Relaxed surfaces of CsSb3Si27 (Pmma)

Miller indices refer to the conventional cell with roughly a = 11.5 Å, b = 3.9 Å, c = 32.1 Å. A slab's termination, or an adsorbate's site, needn't be the most stable one. Unless it was free, the lattice is the bulk crystal's, which may come from another functional.

A (311) slab (8 Cs, 24 Sb and 216 Si atoms), relaxed in r2SCAN with the first 95 atoms held:
248
Lattice="16.3829 0 0 2.7724 32.1682 0 0 0 27.0364" pbc="T T F"
Si 10.334 9.009 11.464
Si 4.91 9.075 11.507
Sb 14.145 29.641 11.54
Si 11.72 26.577 11.59
Si 6.22 26.839 11.572
Si 2.142 11.747 11.697
Si 7.621 11.765 11.717
Si 13.046 11.769 11.68
Si 17.22 26.832 11.652
Si 4.876 14.454 11.931
Si 10.334 14.488 11.93
Si 15.791 14.455 11.924
Sb 3.528 29.95 11.877
Si 2.142 17.152 12.157
Si 7.6 17.181 12.156
Si 13.068 17.18 12.163
Sb 9.294 29.588 12.157
Si 3.434 4.994 12.438
Si 4.86 19.873 12.376
Si 10.334 19.886 12.39
Si 15.807 19.871 12.401
Si 8.947 4.673 12.464
Si 14.461 4.985 12.544
Si 2.142 22.617 12.623
Si 7.582 22.566 12.597
Si 13.085 22.563 12.64
Si 6.22 7.512 12.71
Si 11.674 7.513 12.703
Si 0.756 7.706 12.723
Cs 4.159 0.348 12.781
Si 10.334 25.158 12.839
Si 8.947 10.247 12.939
Si 14.387 10.301 12.922
Si 4.869 25.351 12.852
Si 15.798 25.35 12.859
Si 3.508 10.297 12.965
Si 13.012 27.879 13.018
Si 7.655 27.87 13.123
Si 18.525 28.19 13.097
Si 6.229 12.99 13.185
Si 11.666 12.992 13.16
Si 17.139 12.977 13.172
Sb 1.795 3.275 13.404
Si 3.49 15.682 13.406
Si 8.947 15.711 13.404
Si 14.405 15.683 13.398
Si 6.213 18.409 13.631
Si 11.682 18.408 13.638
Si 17.139 18.375 13.631
Sb 7.561 2.914 13.684
Si 3.468 21.098 13.845
Si 10.252 6.032 13.91
Si 8.947 21.116 13.865
Si 14.427 21.095 13.882
Sb 13.327 3.223 14.022
Si 4.87 6.025 13.99
Si 15.753 6.286 13.972
Cs 10.964 0.232 14.141
Si 6.18 23.788 14.054
Si 11.715 23.782 14.13
Si 17.139 23.854 14.098
Si 2.138 8.843 14.228
Si 7.561 8.778 14.184
Si 12.985 8.85 14.152
Si 8.947 26.345 14.31
Si 3.447 26.607 14.292
Sb 11.373 29.409 14.26
Si 4.849 11.534 14.437
Si 10.274 11.537 14.4
Si 15.753 11.516 14.417
Si 14.448 26.6 14.372
Si 13.019 14.223 14.644
Sb 17.139 29.718 14.598
Si 2.104 14.223 14.651
Si 7.561 14.256 14.651
Si 4.827 16.949 14.876
Si 10.295 16.949 14.884
Si 15.753 16.92 14.878
Sb 6.522 29.356 14.878
Si 2.088 19.641 15.097
Si 13.034 19.639 15.122
Si 7.561 19.654 15.11
Si 6.175 4.442 15.185
Si 0.662 4.762 15.159
Si 11.688 4.753 15.264
Si 4.81 22.335 15.317
Si 15.753 22.385 15.343
Si 3.448 7.281 15.43
Si 8.902 7.281 15.423
Si 14.367 7.474 15.443
Si 10.313 22.331 15.36
Cs 1.386 0.116 15.501
Si 7.561 24.926 15.559
Si 13.026 25.119 15.579
Si 18.48 25.119 15.572
Sb 13.769 4.239 8.178
Sb 3.013 4.276 8.369
Si 4.571 6.485 8.403
Si 3.883 21.107 8.396
Si 9.491 21.097 8.389
Cs 1.333 0.455 8.48
Si 14.816 20.997 8.461
Si 12.635 8.853 8.647
Si 2.627 9.849 8.709
Si 8.031 9.808 8.72
Si 5.564 19.54 8.828
Si 12.377 23.613 8.769
Si 10.823 19.251 8.896
Si 16.311 19.264 8.876
Si 3.933 26.659 8.949
Si 15.332 5.961 9.027
Si 16.695 24.707 8.967
Si 11.009 7.256 9.121
Si 1.718 14.363 9.099
Si 8.065 15.25 9.071
Sb 6.928 29.629 9.204
Si 5.503 25.007 9.308
Sb 12.401 29.748 9.276
Si 15.197 26.344 9.416
Si 4.215 11.344 9.513
Si 9.637 11.328 9.532
Si 13.61 15.432 9.48
Si 9.909 17.13 9.461
Si 4.898 17.476 9.519
Si 16.496 12.742 9.624
Si 15.474 17.123 9.565
Si 12.997 20.019 9.639
Si 2.098 20.055 9.641
Si 7.662 20.208 9.591
Si 8.523 27.749 9.556
Sb 18.002 29.932 9.571
Cs 7.604 0.917 9.74
Si 11.837 5.145 9.677
Si 1.041 5.214 9.775
Si 4.792 22.793 9.839
Si 10.416 22.805 9.801
Si 8.921 7.946 9.901
Si 3.544 8.021 9.922
Si 15.744 22.715 9.855
Si 5.895 5.564 9.993
Si 14.343 7.843 9.998
Si 17.242 10.58 10.124
Si 13.099 25.444 10.06
Si 7.635 25.633 10.121
Si 18.554 25.584 10.133
Si 11.713 10.431 10.185
Si 6.311 10.516 10.222
Si 4.957 28.301 10.311
Si 10.666 28.264 10.349
Si 16.077 28.362 10.313
Cs 13.199 0.927 10.397
Si 3.393 13.31 10.433
Si 8.897 13.38 10.411
Si 14.366 13.367 10.377
Si 6.324 15.929 10.606
Sb 4.655 3.442 10.667
Si 17.152 15.881 10.674
Si 11.642 16.036 10.651
Sb 10.394 3.346 10.81
Si 3.444 18.603 10.925
Si 8.88 18.691 10.932
Si 14.371 18.658 10.975
Si 6.228 21.392 11.097
Si 17.192 21.374 11.141
Si 7.702 6.339 11.227
Si 2.183 6.613 11.233
Si 11.74 21.359 11.152
Sb 16.191 3.452 11.256
Si 13.076 6.328 11.273
Si 8.965 24.006 11.281
Si 15.79 9.138 11.367
Si 14.456 23.993 11.391
Si 3.47 24.052 11.37
Si 6.189 10.032 15.741
Si 11.626 10.14 15.658
Si 17.069 10.107 15.705
Si 10.22 27.712 15.755
Si 15.764 27.908 15.817
Si 3.474 12.721 15.928
Si 14.396 12.733 15.906
Si 8.946 12.766 15.861
Si 4.815 27.639 15.921
Si 6.116 15.457 16.107
Si 11.596 15.459 16.085
Si 17.049 15.476 16.108
Sb 15.326 3.042 16.168
Sb 4.521 2.911 16.434
Si 14.307 18.092 16.351
Si 3.548 18.185 16.433
Si 8.954 18.157 16.404
Si 6.057 20.662 16.622
Si 17.201 20.944 16.623
Si 7.355 5.83 16.669
Si 13.078 5.965 16.729
Si 11.531 20.651 16.654
Si 1.98 5.987 16.776
Si 3.423 23.527 16.785
Si 14.394 23.655 16.819
Sb 10.257 3.29 16.851
Si 4.774 8.507 16.932
Si 10.156 8.734 16.882
Si 8.856 23.449 16.902
Sb 2.841 29.166 16.925
Si 15.739 8.642 16.977
Si 16.953 26.308 17.045
Si 11.604 26.317 17.097
Sb 8.501 29.121 17.08
Cs 7.521 0.555 17.238
Si 1.983 11.415 17.212
Si 7.623 11.366 17.197
Si 12.864 11.485 17.199
Si 6.21 26.074 17.151
Si 15.155 20.044 17.295
Sb 14.155 29.255 17.332
Si 4.071 5.178 17.39
Si 4.86 13.945 17.435
Si 10.157 14.127 17.379
Si 15.626 14.1 17.396
Si 2.11 16.642 17.493
Si 7.147 17.066 17.529
Si 13.492 21.597 17.498
Si 6.712 22.705 17.521
Si 12.554 17.072 17.564
Si 12.156 7.864 17.699
Si 2.7 9.238 17.737
Si 9.466 25.532 17.709
Si 9.291 5.529 17.898
Si 17.876 22.755 17.936
Si 13.755 9.457 17.965
Si 5.269 18.834 18.001
Si 10.674 18.832 17.978
Si 13.734 26.878 17.955
Si 14.264 4.448 18.077
Si 8 14.927 18.12
Si 13.448 14.94 18.124
Si 5.707 6.703 18.155
Si 2.772 14.612 18.243
Si 5.157 24.269 18.236
Si 2.423 27.054 18.236
Si 1.089 7.62 18.252
Si 8.393 9.427 18.299
Si 15.332 25.173 18.367
Sb 12.481 2.66 18.489
Si 6.684 13.055 18.62
Si 17.436 13.081 18.635
Si 11.974 13.192 18.628
Si 7.876 27.018 18.567
Cs 16.815 31.364 19.258

A (100) slab (4 Cs, 12 Sb and 108 Si atoms), relaxed in r2SCAN with the first 42 atoms held:
124
Lattice="7.7821 0 0 0 32.0522 0 0 0 27.8752" pbc="T T F"
Sb 0 2.97 12.545
Sb 3.891 2.97 12.545
Si 1.946 4.6 12.905
Si 5.837 4.6 12.905
Si 1.946 26.293 12.924
Si 5.837 26.293 12.924
Si 0 8.588 13.033
Si 3.891 8.588 13.033
Si 1.946 9.929 13.01
Si 5.837 9.929 13.01
Si 0 13.984 12.985
Si 3.891 13.984 12.985
Si 1.946 15.332 12.985
Si 5.837 15.332 12.985
Si 0 19.421 12.962
Si 3.891 19.421 12.962
Si 1.946 20.766 12.954
Si 5.837 20.766 12.954
Si 0 24.919 12.975
Si 3.891 24.919 12.975
Cs 1.946 0 13.938
Cs 5.837 0 13.938
Si 0 23.464 14.842
Si 3.891 23.464 14.842
Si 0 7.133 14.901
Si 3.891 7.133 14.901
Si 1.946 11.286 14.921
Si 5.837 11.286 14.921
Si 0 12.631 14.913
Si 3.891 12.631 14.913
Si 1.946 16.72 14.89
Si 5.837 16.72 14.89
Si 0 18.068 14.89
Si 3.891 18.068 14.89
Si 1.946 22.123 14.865
Si 5.837 22.123 14.865
Si 1.946 5.759 14.952
Si 5.837 5.759 14.952
Si 1.946 27.452 14.97
Si 5.837 27.452 14.97
Sb 0 29.082 15.33
Sb 3.891 29.082 15.33
Cs 5.837 31.618 8.822
Si 3.896 8.387 8.883
Si 7.777 8.387 8.883
Si 1.946 4.691 9.007
Si 1.946 15.521 8.977
Si 5.837 15.526 8.971
Si 0 19.303 9.074
Si 3.891 19.303 9.074
Si 0.005 25.168 9.26
Si 3.886 25.168 9.26
Si 5.837 4.412 9.431
Sb 0.099 2.945 9.537
Sb 3.792 2.945 9.537
Si 1.946 9.473 9.593
Si 5.837 9.489 9.593
Si 3.893 14.424 9.655
Si 7.78 14.424 9.655
Si 1.946 20.401 9.727
Si 5.837 20.401 9.73
Si 1.946 26.245 9.934
Si 5.837 26.227 9.918
Si 1.946 5.947 10.991
Si 0.027 7.327 11.031
Si 3.864 7.327 11.031
Si 0.001 12.586 11.046
Si 3.89 12.586 11.046
Si 1.946 16.684 11.047
Si 5.837 16.682 11.046
Si 0 23.601 11.032
Si 3.891 23.601 11.032
Si 5.837 6.047 11.085
Si 1.946 11.275 11.057
Si 5.837 11.28 11.063
Si -0.001 18.026 11.056
Si 3.892 18.026 11.056
Si 1.946 22.273 11.067
Si 5.837 22.274 11.069
Si 1.946 28.073 11.296
Si 5.837 28.051 11.304
Sb 3.905 29.614 11.725
Sb 7.769 29.614 11.725
Sb 0.014 2.438 16.151
Sb 3.878 2.438 16.151
Si 1.946 4.001 16.571
Si 5.837 3.979 16.579
Si 0 8.451 16.843
Si 3.891 8.451 16.843
Si 1.946 9.778 16.806
Si 5.837 9.779 16.808
Si 0.001 14.026 16.82
Si 3.89 14.026 16.82
Si 1.946 15.37 16.829
Si 5.837 15.369 16.828
Si 3.892 19.466 16.829
Si 7.781 19.466 16.829
Si 1.946 20.772 16.812
Si 5.837 20.777 16.818
Si 3.918 24.725 16.844
Si 7.756 24.725 16.844
Si 1.946 26.005 16.79
Si 5.837 26.105 16.884
Si 5.837 5.807 17.941
Si 1.946 5.825 17.957
Si 1.946 11.651 18.145
Si 5.837 11.651 18.148
Si 0.002 17.628 18.22
Si 3.889 17.628 18.22
Si 1.946 22.563 18.282
Si 5.837 22.58 18.283
Sb 3.99 29.107 18.339
Sb 7.683 29.107 18.339
Si 1.946 27.64 18.444
Si 3.896 6.884 18.615
Si 7.777 6.884 18.615
Si 0 12.749 18.801
Si 3.891 12.749 18.801
Si 1.946 16.526 18.904
Si 5.837 16.531 18.898
Si 5.837 27.361 18.869
Si 0.005 23.665 18.992
Si 3.886 23.665 18.992
Cs 1.946 0.434 19.054

A (211) slab (8 Cs, 24 Sb and 216 Si atoms), relaxed in r2SCAN with the first 110 atoms held:
248
Lattice="13.8816 0 0 2.1813 32.2137 0 0 0 30.3379" pbc="T T F"
Si 11.002 15.686 12.425
Si 2.432 26.701 12.424
Sb 5.516 29.503 12.443
Si 9.358 27.856 12.53
Si 12.593 6.31 12.565
Si 4.061 17.066 12.564
Si 8.314 12.945 12.682
Si 13.683 23.899 12.714
Si 1.392 14.289 12.83
Si 6.742 25.085 12.833
Sb 10.275 3.199 13.037
Si 5.652 10.15 12.951
Si 11.028 21.09 12.986
Si 12.593 11.532 13.09
Si 4.04 22.443 13.09
Si 2.979 7.365 13.214
Si 8.333 18.354 13.239
Si 9.871 8.817 13.327
Sb 13.683 29.754 13.303
Si 1.374 19.7 13.361
Si 14.117 4.796 13.45
Si 5.652 15.606 13.499
Cs 1.091 0.161 13.566
Cs 8.031 0.161 13.566
Si 7.192 5.948 13.576
Si 12.593 16.93 13.633
Si 11.052 26.588 13.556
Si 4.127 27.74 13.682
Sb 4.561 2.782 13.829
Si 2.989 12.836 13.771
Si 8.373 23.719 13.805
Si 9.911 14.182 13.893
Si 15.266 25.171 13.918
Si 14.204 10.093 14.042
Si 5.652 21.004 14.042
Si 7.217 11.446 14.146
Sb 7.969 29.337 14.095
Si 12.593 22.386 14.181
Si 11.502 7.451 14.299
Si 2.97 18.247 14.302
Si 4.561 8.637 14.418
Si 9.93 19.591 14.45
Si 8.886 4.68 14.602
Si 14.183 15.47 14.568
Si 5.652 26.226 14.567
Sb 12.728 3.033 14.689
Si 1.93 5.835 14.708
Si 7.243 16.85 14.707
Si 12.593 27.952 14.741
Si 11.502 12.715 14.828
Si 2.93 23.618 14.815
Si 4.561 14.108 14.968
Si 9.92 25.063 14.993
Si 8.8 9.989 15.077
Si 14.158 20.878 15.094
Si 1.905 11.336 15.244
Si 6.143 7.151 15.345
Si 7.263 22.225 15.261
Si 11.502 18.106 15.37
Si 13.133 8.596 15.523
Si 4.561 19.498 15.51
Si 3.47 4.262 15.597
Si 8.82 15.363 15.631
Si 14.133 26.379 15.63
Sb 3.334 29.18 15.649
Si 7.177 27.533 15.736
Si 10.411 5.988 15.771
Si 1.88 16.744 15.77
Si 6.133 12.623 15.888
Si 11.502 23.577 15.92
Si 13.093 13.967 16.036
Si 4.561 24.763 16.039
Sb 8.094 2.877 16.243
Si 3.47 9.827 16.157
Si 8.846 20.768 16.192
Si 10.411 11.21 16.296
Si 1.859 22.121 16.296
Si 0.797 7.043 16.42
Si 6.152 18.031 16.445
Si 7.69 8.494 16.533
Sb 11.502 29.432 16.509
Si 13.074 19.378 16.567
Si 11.936 4.474 16.656
Si 3.47 15.284 16.705
Si 5.01 5.626 16.782
Si 10.411 16.607 16.838
Si 8.871 26.265 16.761
Cs 8.031 32.053 16.772
Cs 14.972 32.053 16.772
Si 1.945 27.418 16.888
Sb 2.38 2.459 17.035
Si 14.689 12.513 16.976
Si 6.192 23.397 17.011
Si 7.73 13.86 17.099
Si 13.084 24.848 17.124
Si 12.023 9.77 17.248
Si 3.47 20.681 17.248
Sb 5.788 29.014 17.301
Si 5.035 11.124 17.352
Si 10.411 22.064 17.387
Si 9.321 7.129 17.505
Si 14.671 17.924 17.508
Si 2.38 8.315 17.624
Si 7.749 19.269 17.656
Si 6.705 4.358 17.808
Si 12.002 15.148 17.774
Si 3.47 25.903 17.773
Sb 10.547 2.711 17.895
Si 13.631 5.512 17.914
Si 5.061 16.528 17.913
Si 12.831 6.12 7.998
Sb 8.856 27.939 8.673
Si 1.322 19.346 8.922
Si 6.69 24.929 9.054
Si 9.651 20.416 9.152
Si 11.605 7.642 9.37
Si 9.832 13.916 9.44
Si 2.389 23.792 9.396
Sb 12.519 3.948 9.527
Si 11.354 21.932 9.52
Si 0.679 6.186 9.584
Si 4.066 22.165 9.569
Si 8.9 25.397 9.565
Cs 3.989 1.62 9.773
Si 2.716 5.033 9.794
Si 13.532 21.066 9.828
Si 6.32 22.749 9.821
Cs 13.464 31.605 9.804
Si 5.548 7.383 9.892
Si 14.172 11.405 9.881
Si 4.29 14.928 9.86
Si 12.519 16.721 9.866
Si 4.326 27.468 9.895
Si 7.375 5.916 9.957
Si 5.929 16.509 9.956
Si 10.762 18.479 10.137
Si 3.337 20.004 10.109
Sb 2.727 29.374 10.099
Si 12.455 9.626 10.241
Si 12.832 27.116 10.184
Si 7.177 11.178 10.259
Si 8.1 15.602 10.302
Si 14.72 17.419 10.306
Si 6.562 28.074 10.317
Si 9.602 6.627 10.376
Si 5.408 12.923 10.598
Si 11.875 14.574 10.572
Si 10.604 24.003 10.556
Sb 10.781 28.936 10.628
Sb 7.191 3.542 10.675
Si 7.964 21.228 10.735
Si 3.526 25.416 10.734
Si 9.317 11.985 10.773
Si 5.09 18.53 10.997
Si 14.828 22.698 10.973
Si 13.701 7.739 11.123
Si 6.683 9.03 11.163
Si 2.049 10.694 11.153
Sb 1.074 3.574 11.308
Si 2.494 15.805 11.265
Si 11.049 5.033 11.367
Si 4.07 6.196 11.396
Si 12.184 19.862 11.371
Si 7.831 26.463 11.392
Si 13.574 13.068 11.544
Si 9.402 17.146 11.528
Si 14.66 28.13 11.474
Si 5.146 23.946 11.62
Si 10.894 10.419 11.838
Si 6.754 14.404 11.834
Si 12.123 25.434 11.75
Si 4.038 11.637 12.015
Si 2.443 21.197 11.954
Si 9.422 22.559 12.05
Si 8.304 7.597 12.147
Si 13.728 18.386 12.249
Si 6.738 19.796 12.216
Si 5.582 4.656 12.398
Si 1.428 8.855 12.38
Si 10.481 27.558 17.94
Si 14.635 23.359 17.958
Si 9.325 12.418 18.122
Si 2.335 13.828 18.089
Si 7.759 24.617 18.191
Si 6.64 9.655 18.288
Si 12.025 20.577 18.322
Si 13.62 11.017 18.384
Si 9.309 17.809 18.504
Si 5.169 21.795 18.5
Si 3.94 6.78 18.588
Si 10.917 8.268 18.718
Si 6.661 15.067 18.81
Si 2.489 19.145 18.794
Si 1.403 4.083 18.864
Si 8.232 5.751 18.945
Si 11.993 26.017 18.941
Si 3.879 12.352 18.967
Si 5.014 27.181 18.971
Sb 14.989 28.64 19.03
Si 13.569 16.409 19.073
Si 14.014 21.52 19.185
Si 9.38 23.184 19.175
Si 2.362 24.475 19.215
Si 10.973 13.683 19.341
Si 1.235 9.516 19.365
Si 12.537 6.798 19.604
Si 8.099 10.986 19.603
Si 6.746 20.228 19.565
Sb 5.282 3.278 19.71
Si 10.655 19.291 19.74
Sb 8.872 28.671 19.663
Si 5.459 8.21 19.782
Si 4.188 17.64 19.766
Si 9.501 4.14 20.021
Si 1.343 14.795 20.032
Si 7.963 16.612 20.036
Si 6.461 25.586 19.962
Si 8.886 21.035 20.079
Si 3.608 22.587 20.097
Sb 13.336 2.84 20.239
Si 3.231 5.097 20.154
Si 12.726 12.21 20.229
Si 5.301 13.735 20.201
Si 11.737 4.746 20.443
Si 10.133 15.705 20.382
Si 10.515 24.831 20.446
Si 8.688 26.298 20.381
Cs 2.599 0.609 20.534
Si 9.743 9.465 20.517
Si 2.531 11.148 20.51
Si 3.544 15.493 20.472
Si 11.773 17.286 20.478
Si 1.891 20.809 20.457
Si 13.347 27.18 20.544
Cs 12.074 30.593 20.565
Si 7.163 6.816 20.773
Si 11.997 10.049 20.769
Si 4.709 10.281 20.818
Si 15.384 26.027 20.754
Sb 3.544 28.266 20.811
Si 13.674 8.422 20.942
Si 6.231 18.298 20.898
Si 4.458 24.572 20.968
Si 6.412 11.798 21.186
Si 9.373 7.284 21.284
Si 14.741 12.868 21.416
Sb 7.207 4.274 21.665
Si 3.232 26.093 22.34

A (213) slab (8 Cs, 24 Sb and 216 Si atoms), relaxed in r2SCAN with the first 92 atoms held:
248
Lattice="13.8816 0 0 6.544 33.478 0 0 0 28.642" pbc="T T F"
Si 4.685 11.982 12.063
Si 6.82 23.297 12.077
Si 8.924 10.482 12.153
Si 11.105 21.863 12.22
Si 7.352 14.727 12.322
Si 9.474 26.04 12.327
Si 11.579 13.291 12.424
Si 7.833 5.962 12.473
Si 13.807 24.587 12.499
Si 10.014 17.498 12.587
Si 12.196 28.646 12.583
Si 14.274 16.025 12.7
Sb 14.513 31.79 12.716
Cs 3.272 1.396 12.779
Cs 10.213 1.396 12.779
Sb 12.457 4.479 12.841
Si 10.506 8.846 12.779
Si 16.463 27.423 12.778
Si 12.696 20.244 12.857
Si 14.774 7.623 12.974
Si 16.955 18.771 12.971
Si 13.162 11.682 13.058
Si 15.39 22.978 13.133
Si 19.136 30.307 13.084
Si 3.614 10.229 13.23
Si 5.736 21.542 13.235
Si 15.865 14.406 13.337
Si 18.046 25.787 13.404
Sb 6.742 3.917 13.539
Si 6.268 12.972 13.481
Si 8.403 24.287 13.494
Si 2.417 5.967 13.553
Si 4.664 17.159 13.609
Si 8.924 15.746 13.741
Si 11.105 26.929 13.748
Si 6.795 28.593 13.656
Si 5.16 8.534 13.812
Si 9.373 7.074 13.897
Si 7.333 19.936 13.88
Si 11.605 18.488 14.01
Si 13.721 29.706 13.981
Si 7.833 11.317 14.088
Si 12.052 9.937 14.201
Si 10.014 22.691 14.153
Sb 9.878 31.339 14.211
Si 14.292 21.227 14.282
Sb 1.028 3.999 14.431
Si 10.496 14.112 14.36
Si 12.736 25.402 14.441
Si 14.774 12.647 14.489
Si 13.183 16.851 14.632
Si 16.955 24.022 14.554
Si 11.068 5.633 14.661
Si 15.415 28.265 14.745
Si 3.574 15.403 14.762
Si 5.747 26.805 14.829
Si 13.683 8.41 14.894
Si 15.865 19.593 14.901
Si 4.112 6.745 14.986
Si 6.242 18.179 15.033
Si 2.504 11.052 15.148
Si 8.489 29.372 15.089
Sb 18.046 31.422 15.103
Si 6.742 9.551 15.238
Si 4.639 22.366 15.161
Si 8.924 20.933 15.305
Si 5.17 13.796 15.407
Si 7.293 25.109 15.412
Si 9.398 12.36 15.509
Si 5.652 5.031 15.558
Si 11.626 23.657 15.583
Si 7.833 16.568 15.671
Si 10.014 27.716 15.668
Si 12.092 15.095 15.785
Sb 12.332 30.86 15.801
Cs 1.091 0.465 15.863
Cs 8.031 0.465 15.863
Sb 10.275 3.549 15.926
Si 8.325 7.915 15.864
Si 10.514 19.314 15.942
Si 14.282 26.493 15.863
Si 12.593 6.692 16.059
Si 10.981 10.752 16.143
Si 14.774 17.841 16.055
Si 13.209 22.048 16.218
Si 16.955 29.377 16.169
Si 15.314 9.299 16.315
Si 17.437 20.612 16.32
Si 13.683 13.476 16.422
Si 15.865 24.857 16.489
Si 4.087 12.042 16.565
Si 6.221 23.356 16.579
Cs 13.435 2.194 8.388
Si 14.735 8.257 8.421
Sb 6.526 6.317 8.552
Si 16.744 27.763 8.573
Si 9.617 28.08 8.617
Si 8.064 8.53 8.727
Si 7.379 16.797 8.717
Si 5.609 22.058 8.72
Si 6.924 12.932 8.867
Si 8.952 24.128 8.925
Si 11.799 11.761 9.017
Si 5.947 14.972 9.044
Si 13.878 15.901 9.008
Si 12.892 29.797 8.951
Si 16.657 19.219 9.098
Si 12.99 22.028 9.141
Si 8.183 26.244 9.077
Sb 9.108 33.434 9.099
Cs 5.515 2.419 9.175
Si 13.552 13.516 9.32
Si 19.631 30.607 9.295
Si 12.363 18.198 9.434
Si 15.089 29.291 9.442
Sb 14.651 5.792 9.512
Si 3.529 10.854 9.471
Si 16.081 16.927 9.589
Si 11.424 20.343 9.555
Si 2.89 8.645 9.708
Si 13.015 9.711 9.68
Si 9.151 15.795 9.697
Si 16.545 25.72 9.691
Si 11.267 26.989 9.721
Si 7.95 31.388 9.686
Sb 17.769 32.377 9.737
Si 9.675 7.369 9.83
Si 4.976 19.938 9.788
Si 15.028 20.843 9.819
Si 18.651 28.469 9.819
Si 15.599 12.345 10.021
Si 7.639 22.494 10.027
Si 17.801 23.669 9.951
Si 5.732 11.311 10.062
Sb 8.652 5.024 10.169
Si 4.003 15.476 10.2
Si 4.649 7.056 10.305
Si 6.301 26.769 10.331
Si 8.519 13.703 10.397
Si 6.632 18.251 10.439
Si 10.586 24.917 10.403
Si 9.061 29.437 10.496
Si 13.243 27.888 10.604
Sb 12.422 31.894 10.622
Si 7.246 9.545 10.724
Si 11.079 16.679 10.662
Si 9.422 20.943 10.711
Si 11.656 8.12 10.841
Si 10.226 12.14 10.898
Si 13.747 19.281 11.012
Si 12.323 23.439 11.011
Si 16.147 30.719 10.988
Sb 3.147 5.083 11.154
Si 12.723 15.044 11.218
Si 16.423 22.174 11.2
Si 14.341 10.794 11.256
Si 14.917 26.298 11.311
Si 3.099 13.63 11.413
Si 13.276 6.552 11.53
Si 5.24 24.955 11.465
Si 5.713 16.396 11.639
Sb 20.02 32.207 11.596
Si 15.354 17.743 11.655
Si 2.072 9.252 11.84
Si 7.928 27.769 11.758
Si 17.631 29.162 11.795
Si 6.245 7.738 11.906
Si 8.38 19.126 11.861
Si 4.098 20.567 11.869
Si 10.759 30.342 11.9
Si 14.029 4.997 16.742
Si 18.543 27.6 16.736
Si 7.158 6.177 16.847
Si 6.808 14.772 16.773
Si 16.408 16.213 16.781
Si 8.835 26.087 16.802
Si 2.979 7.57 16.884
Sb 4.768 3.132 17.046
Si 9.434 17.596 16.987
Si 5.194 18.943 17.003
Si 11.513 28.787 17.111
Si 5.667 10.384 17.177
Si 7.808 21.709 17.229
Si 9.871 9.041 17.331
Si 8.366 13.165 17.442
Si 12.066 20.295 17.424
Si 10.447 24.544 17.386
Sb 7.76 30.256 17.488
Si 12.465 11.899 17.631
Si 11.041 16.057 17.63
Si 8.641 4.62 17.654
Si 14.562 23.199 17.744
Si 13.132 27.219 17.801
Si 15.366 14.396 17.931
Si 17.543 25.794 17.917
Sb 12.366 3.445 18.02
Si 11.545 7.451 18.037
Si 13.709 18.66 17.98
Si 1.846 5.902 18.146
Si 14.202 10.422 18.239
Si 4.274 17.088 18.203
Si 16.269 21.636 18.245
Si 4.606 8.57 18.311
Si 6.257 28.283 18.337
Si 6.903 19.863 18.442
Sb 16.136 30.315 18.473
Si 3.267 12.845 18.615
Si 9.189 22.994 18.621
Si 5.175 24.028 18.58
Si 6.987 11.669 18.691
Si 6.137 6.869 18.823
Si 9.76 14.496 18.823
Si 15.114 27.969 18.812
Sb 7.019 2.962 18.905
Si 13.522 8.35 18.921
Si 5.931 15.401 18.854
Si 15.637 19.543 18.945
Si 8.016 26.694 18.934
Si 2.957 3.951 18.956
Si 8.244 9.619 18.951
Si 11.773 25.628 18.962
Si 13.364 14.995 19.087
Si 8.708 18.412 19.053
Sb 10.138 29.547 19.13
Si 9.7 6.048 19.2
Si 12.425 17.14 19.208
Si 7.377 24.485 19.171
Si 5.157 4.731 19.347
Si 11.237 21.822 19.322
Sb 1.799 1.905 19.543
Si 11.799 13.311 19.501
Si 8.131 16.12 19.544
Cs 19.273 32.92 19.467
Si 2.724 9.095 19.565
Si 10.911 19.438 19.634
Si 4.96 20.367 19.598
Si 12.99 23.578 19.625
Si 11.896 5.542 19.691
Si 15.837 11.211 19.717
Si 17.864 22.407 19.775
Si 5.297 13.281 19.922
Si 17.409 18.542 19.925
Si 16.724 26.809 19.915
Si 15.172 7.259 20.025
Si 8.044 7.576 20.069
Sb 18.262 29.021 20.09
Si 10.054 27.082 20.221
Cs 11.353 33.144 20.254
